Relaxed crystal structures

TiNbSn2 (P63/mmc), relaxed in r2SCAN:
{"group": "P6_3/mmc", "cell": {"a": 3.143, "c": 18.759}, "sites": [["Ti", "2a", 0, 0, 0], ["Nb", "2c", "1/3", "2/3", 0.25], ["Sn", "4f", "1/3", "2/3", 0.6242]]}

TiNbSn2 (P6/mmm), relaxed in r2SCAN:
{"group": "P6/mmm", "cell": {"a": 5.768, "c": 9.605}, "sites": [["Ti", "3f", 0.5, 0, 0], ["Nb", "3g", 0.5, 0, 0.5], ["Sn", "1a", 0, 0, 0], ["Sn", "1b", 0, 0, 0.5], ["Sn", "4h", "1/3", "2/3", 0.2492]]}

TiNbSn2 (Pmm2), relaxed in r2SCAN:
{"group": "Pmm2", "cell": {"a": 5.687, "b": 9.161, "c": 17.226}, "sites": [["Nb", "4i", 0.2503, 0.2517, 0.244], ["Nb", "4i", 0.2503, 0.2518, 0.753], ["Nb", "2f", 0.2668, 0.5, -0.0018], ["Nb", "1a", 0, 0, 0.1482], ["Ti", "1a", 0, 0, 0.8477], ["Ti", "1d", 0.5, 0.5, 0.3391], ["Ti", "1d", 0.5, 0.5, 0.6575], ["Ti", "2g", 0, 0.2596, 0.4108], ["Ti", "2g", 0, 0.2591, 0.5863], ["Ti", "2h", 0.5, 0.2302, 0.0816], ["Ti", "2h", 0.5, 0.2311, 0.9153], ["Sn", "1a", 0, 0, 0.3161], ["Sn", "1a", 0, 0, 0.683], ["Sn", "1b", 0, 0.5, 0.299], ["Sn", "1b", 0, 0.5, 0.698], ["Sn", "2g", 0, 0.3082, 0.101], ["Sn", "2g", 0, 0.3066, 0.8957], ["Sn", "1d", 0.5, 0.5, 0.1642], ["Sn", "1d", 0.5, 0.5, 0.8326], ["Sn", "1c", 0.5, 0, 0.1946], ["Sn", "1c", 0.5, 0, 0.8032], ["Sn", "2h", 0.5, 0.2067, 0.3842], ["Sn", "2h", 0.5, 0.2066, 0.6134], ["Sn", "2e", 0.2465, 0, -0.0026], ["Sn", "2e", 0.2426, 0, 0.4992], ["Sn", "2f", 0.2508, 0.5, 0.4987]]}

TiNbSn2 (Pmm2), relaxed in r2SCAN:
{"group": "Pmm2", "cell": {"a": 9.191, "b": 17.159, "c": 5.658}, "sites": [["Nb", "4i", 0.2475, 0.2536, 0.25], ["Nb", "4i", 0.2536, 0.2459, 0.7491], ["Nb", "2g", 0, 0.1522, -0.0036], ["Ti", "2h", 0.5, 0.3459, 0.4959], ["Ti", "4i", 0.2313, 0.0879, 0.5026], ["Ti", "4i", 0.266, 0.4125, 0.003], ["Nb", "1c", 0.5, 0, 0.2498], ["Ti", "1b", 0, 0.5, 0.7398], ["Sn", "1c", 0.5, 0, 0.7309], ["Sn", "1b", 0, 0.5, 0.2183], ["Sn", "2g", 0, 0.3245, -0.0123], ["Sn", "2h", 0.5, 0.1757, 0.4848], ["Sn", "2h", 0.5, 0.3016, -0.0004], ["Sn", "2g", 0, 0.2011, 0.4991], ["Sn", "4i", 0.3013, 0.1077, 0.0166], ["Sn", "4i", 0.2008, 0.3928, 0.5167], ["Sn", "1a", 0, 0, 0.2524], ["Sn", "1a", 0, 0, 0.7547], ["Sn", "1d", 0.5, 0.5, 0.257], ["Sn", "1d", 0.5, 0.5, 0.7542]]}

TiNbSn2 (P2/m), relaxed in r2SCAN:
{"group": "P2/m", "cell": {"a": 16.424, "b": 9.424, "c": 5.697, "beta": 90.09}, "sites": [["Nb", "4o", 0.2503, 0.2473, 0.0041], ["Nb", "4o", 0.2511, 0.2509, 0.5057], ["Nb", "1b", 0, 0.5, 0], ["Sn", "1f", 0, 0.5, 0.5], ["Ti", "1d", 0.5, 0, 0], ["Sn", "1g", 0.5, 0, 0.5], ["Sn", "1a", 0, 0, 0], ["Sn", "1c", 0, 0, 0.5], ["Sn", "1e", 0.5, 0.5, 0], ["Sn", "1h", 0.5, 0.5, 0.5], ["Nb", "2m", 0.1524, 0, 0.2404], ["Ti", "2n", 0.6524, 0.5, 0.2459], ["Ti", "4o", 0.9209, 0.2368, 0.2359], ["Ti", "4o", 0.4209, 0.266, 0.2468], ["Sn", "2m", 0.3286, 0, 0.2409], ["Sn", "2n", 0.8256, 0.5, 0.2274], ["Sn", "2m", 0.7981, 0, 0.2559], ["Sn", "2n", 0.298, 0.5, 0.2528], ["Sn", "4o", 0.1036, 0.2981, 0.251], ["Sn", "4o", 0.6016, 0.2033, 0.2389]]}

TiNbSn2 (Pm), no spin, relaxed in r2SCAN:
{"group": "Pm", "cell": {"a": 9.181, "b": 17.172, "c": 5.659, "beta": 90.1}, "sites": [["Nb", "2c", 0.2475, 0.2526, 0.25], ["Nb", "2c", 0.7549, 0.254, 0.2499], ["Nb", "2c", 0.2552, 0.2463, 0.7474], ["Nb", "2c", 0.7472, 0.2464, 0.7486], ["Ti", "2c", 0.0023, 0.1532, -0.0011], ["Ti", "2c", 0.5009, 0.3463, 0.4999], ["Ti", "2c", 0.2335, 0.0873, 0.5002], ["Ti", "2c", 0.769, 0.0874, 0.5015], ["Nb", "2c", 0.2675, 0.4152, -0.0011], ["Ti", "2c", 0.7352, 0.412, 0.0028], ["Nb", "1a", 0.5022, 0, 0.2486], ["Ti", "1b", 0.0018, 0.5, 0.7414], ["Sn", "1a", 0.5016, 0, 0.7311], ["Sn", "1b", 0.0003, 0.5, 0.2196], ["Sn", "2c", 0.0009, 0.3223, -0.0137], ["Sn", "2c", 0.5016, 0.1756, 0.4839], ["Sn", "2c", 0.5013, 0.2995, 0.0025], ["Sn", "2c", 0.0008, 0.1986, 0.502], ["Sn", "2c", 0.3, 0.1074, 0.0143], ["Sn", "2c", 0.7041, 0.1076, 0.0157], ["Sn", "2c", 0.1999, 0.3919, 0.5097], ["Sn", "2c", 0.8023, 0.3922, 0.5174], ["Sn", "1a", 0.001, 0, 0.2528], ["Sn", "1a", 0.0019, 0, 0.7563], ["Sn", "1b", 0.5053, 0.5, 0.2564], ["Sn", "1b", 0.5055, 0.5, 0.7501]]}

TiNbSn2 (Pm), relaxed in r2SCAN:
{"group": "Pm", "cell": {"a": 17.193, "b": 9.181, "c": 5.654, "beta": 90.05}, "sites": [["Nb", "2c", 0.2536, 0.2491, 0.25], ["Nb", "2c", 0.7459, 0.2474, 0.2495], ["Nb", "2c", 0.2451, 0.2509, 0.7501], ["Nb", "2c", 0.7532, 0.2525, 0.7491], ["Nb", "1a", 0.1515, 0, -0.0113], ["Nb", "1a", 0.8471, 0, -0.0057], ["Nb", "1b", 0.3473, 0.5, 0.489], ["Ti", "1b", 0.6531, 0.5, 0.496], ["Ti", "2c", 0.087, 0.2333, 0.5033], ["Ti", "2c", 0.9117, 0.234, 0.5008], ["Ti", "2c", 0.4114, 0.2668, 0.0044], ["Ti", "2c", 0.5868, 0.2662, 0.0006], ["Ti", "1b", -0.0005, 0.5, 0.2385], ["Ti", "1a", 0.4998, 0, 0.739], ["Sn", "1b", -0.0012, 0.5, 0.7149], ["Sn", "1a", 0.5002, 0, 0.2164], ["Sn", "1a", 0.3239, 0, -0.0095], ["Sn", "1a", 0.6748, 0, -0.0128], ["Sn", "1b", 0.1748, 0.5, 0.4897], ["Sn", "1b", 0.8222, 0.5, 0.4871], ["Sn", "1b", 0.2997, 0.5, -0.0081], ["Sn", "1b", 0.698, 0.5, -0.0014], ["Sn", "1a", 0.199, 0, 0.4918], ["Sn", "1a", 0.7995, 0, 0.497], ["Sn", "2c", 0.1066, 0.3027, 0.0169], ["Sn", "2c", 0.8915, 0.3034, 0.0151], ["Sn", "2c", 0.3921, 0.1973, 0.5181], ["Sn", "2c", 0.6068, 0.2004, 0.5147], ["Sn", "1a", -0.0007, 0, 0.2505], ["Sn", "1a", -0.0011, 0, 0.7521], ["Sn", "1b", 0.5005, 0.5, 0.2539], ["Sn", "1b", 0.4998, 0.5, 0.7516]]}

TiNbSn2 (C2), relaxed in r2SCAN:
{"group": "C2", "cell": {"a": 19.484, "b": 5.657, "c": 18.359, "beta": 118.11}, "sites": [["Nb", "2a", 0, 0.25, 0], ["Sn", "2a", 0, 0.7316, 0], ["Ti", "2b", 0, 0.782, 0.5], ["Sn", "2b", 0, 0.3052, 0.5], ["Sn", "4c", -0.0016, 0.2603, 0.253], ["Sn", "4c", -0.0002, 0.7634, 0.247], ["Nb", "4c", 0.1518, 0.0209, 0.3265], ["Ti", "4c", 0.1546, 0.0093, 0.8269], ["Ti", "4c", 0.0875, 0.4965, 0.178], ["Ti", "4c", 0.0874, 0.5047, 0.9097], ["Ti", "4c", 0.0879, 0.5224, 0.6772], ["Ti", "4c", 0.0884, 0.5144, 0.4108], ["Sn", "4c", 0.1081, 0.011, 0.153], ["Sn", "4c", 0.1075, 0.0188, 0.9524], ["Sn", "4c", 0.1072, 1.0091, 0.6538], ["Sn", "4c", 0.1075, 1.0006, 0.4557], ["Sn", "4c", 0.1754, 0.4911, 0.0875], ["Sn", "4c", 0.1758, 0.5234, 0.5879], ["Sn", "4c", 0.1998, 0.5188, 0.3499], ["Sn", "4c", 0.199, 0.5116, 0.8494], ["Nb", "4c", 0.253, 0.2531, -0.0012], ["Nb", "4c", 0.2465, 0.2667, 0.4993], ["Nb", "4c", 0.2497, 0.2605, 0.2505], ["Nb", "4c", 0.25, 0.7589, 0.2488]]}

TiNbSn2 (P1), relaxed in r2SCAN:
{"group": "P1", "cell": {"a": 17.196, "b": 9.174, "c": 5.649, "alpha": 89.86, "beta": 89.94, "gamma": 90.05}, "sites": [["Nb", "1a", 0.254, 0.249, 0.25], ["Nb", "1a", 0.254, 0.7512, 0.25], ["Ti", "1a", 0.7464, 0.2486, 0.2512], ["Nb", "1a", 0.746, 0.7519, 0.2507], ["Nb", "1a", 0.2456, 0.2512, 0.75], ["Nb", "1a", 0.2455, 0.749, 0.75], ["Nb", "1a", 0.7539, 0.2514, 0.7508], ["Nb", "1a", 0.7536, 0.7485, 0.7511], ["Nb", "1a", 0.1519, -0.0001, 0.9902], ["Nb", "1a", 0.8472, 0.0005, 0.9891], ["Nb", "1a", 0.3476, 0.5003, 0.489], ["Nb", "1a", 0.652, 0.5004, 0.498], ["Ti", "1a", 0.0875, 0.2333, 0.5034], ["Ti", "1a", 0.0871, 0.7662, 0.5038], ["Ti", "1a", 0.9122, 0.2338, 0.5065], ["Ti", "1a", 0.9113, 0.7669, 0.5054], ["Ti", "1a", 0.4122, 0.267, 0.0034], ["Ti", "1a", 0.4123, 0.7334, 0.0029], ["Ti", "1a", 0.5872, 0.2662, -0.0056], ["Ti", "1a", 0.5883, 0.7332, 0.0009], ["Ti", "1a", -0.0004, 0.4997, 0.2413], ["Ti", "1a", 0.5, 0.0009, 0.7363], ["Sn", "1a", -0.001, 0.499, 0.7181], ["Sn", "1a", 0.5002, 0.0001, 0.2132], ["Sn", "1a", 0.3243, 0.0001, 0.9895], ["Sn", "1a", 0.6758, 0.0019, 0.989], ["Sn", "1a", 0.1752, 0.5001, 0.4901], ["Sn", "1a", 0.8237, 0.4991, 0.4924], ["Sn", "1a", 0.3002, 0.5002, 0.9922], ["Sn", "1a", 0.7003, 0.4979, 1.0008], ["Sn", "1a", 0.1992, 0, 0.4928], ["Sn", "1a", 0.7991, 0.0021, 0.4911], ["Sn", "1a", 0.1071, 0.3029, 0.0174], ["Sn", "1a", 0.1071, 0.6969, 0.0179], ["Sn", "1a", 0.8907, 0.3041, 0.0216], ["Sn", "1a", 0.8925, 0.6981, 0.0184], ["Sn", "1a", 0.3926, 0.1975, 0.5169], ["Sn", "1a", 0.3924, 0.8033, 0.5166], ["Sn", "1a", 0.6094, 0.1957, 0.5081], ["Sn", "1a", 0.6073, 0.8033, 0.5156], ["Sn", "1a", -0.0005, 0.0004, 0.2517], ["Sn", "1a", -0.0004, 0, 0.7532], ["Sn", "1a", 0.5006, 0.4997, 0.2519], ["Sn", "1a", 0.4998, 0.5001, 0.7503]]}

TiNbSn2 (R-3m), relaxed in r2SCAN:
{"group": "R-3m", "cell": {"a": 14.279, "c": 17.813}, "sites": [["Ti", "3a", 0, 0, 0], ["Ti", "18h", 0.0717, 0.9283, 0.8742], ["Ti", "18h", 0.0716, 0.9284, 0.3769], ["Nb", "3b", 0, 0, 0.5], ["Nb", "18h", 0.1169, 0.8831, 0.2066], ["Nb", "18h", 0.1171, 0.8829, 0.7063], ["Sn", "6c", 0, 0, 0.2511], ["Sn", "18f", 0.3916, 0, 0], ["Sn", "18g", 0.3914, 0, 0.5], ["Sn", "18h", 0.1131, 0.8869, 0.0355], ["Sn", "18h", 0.1153, 0.8847, 0.5372]]}
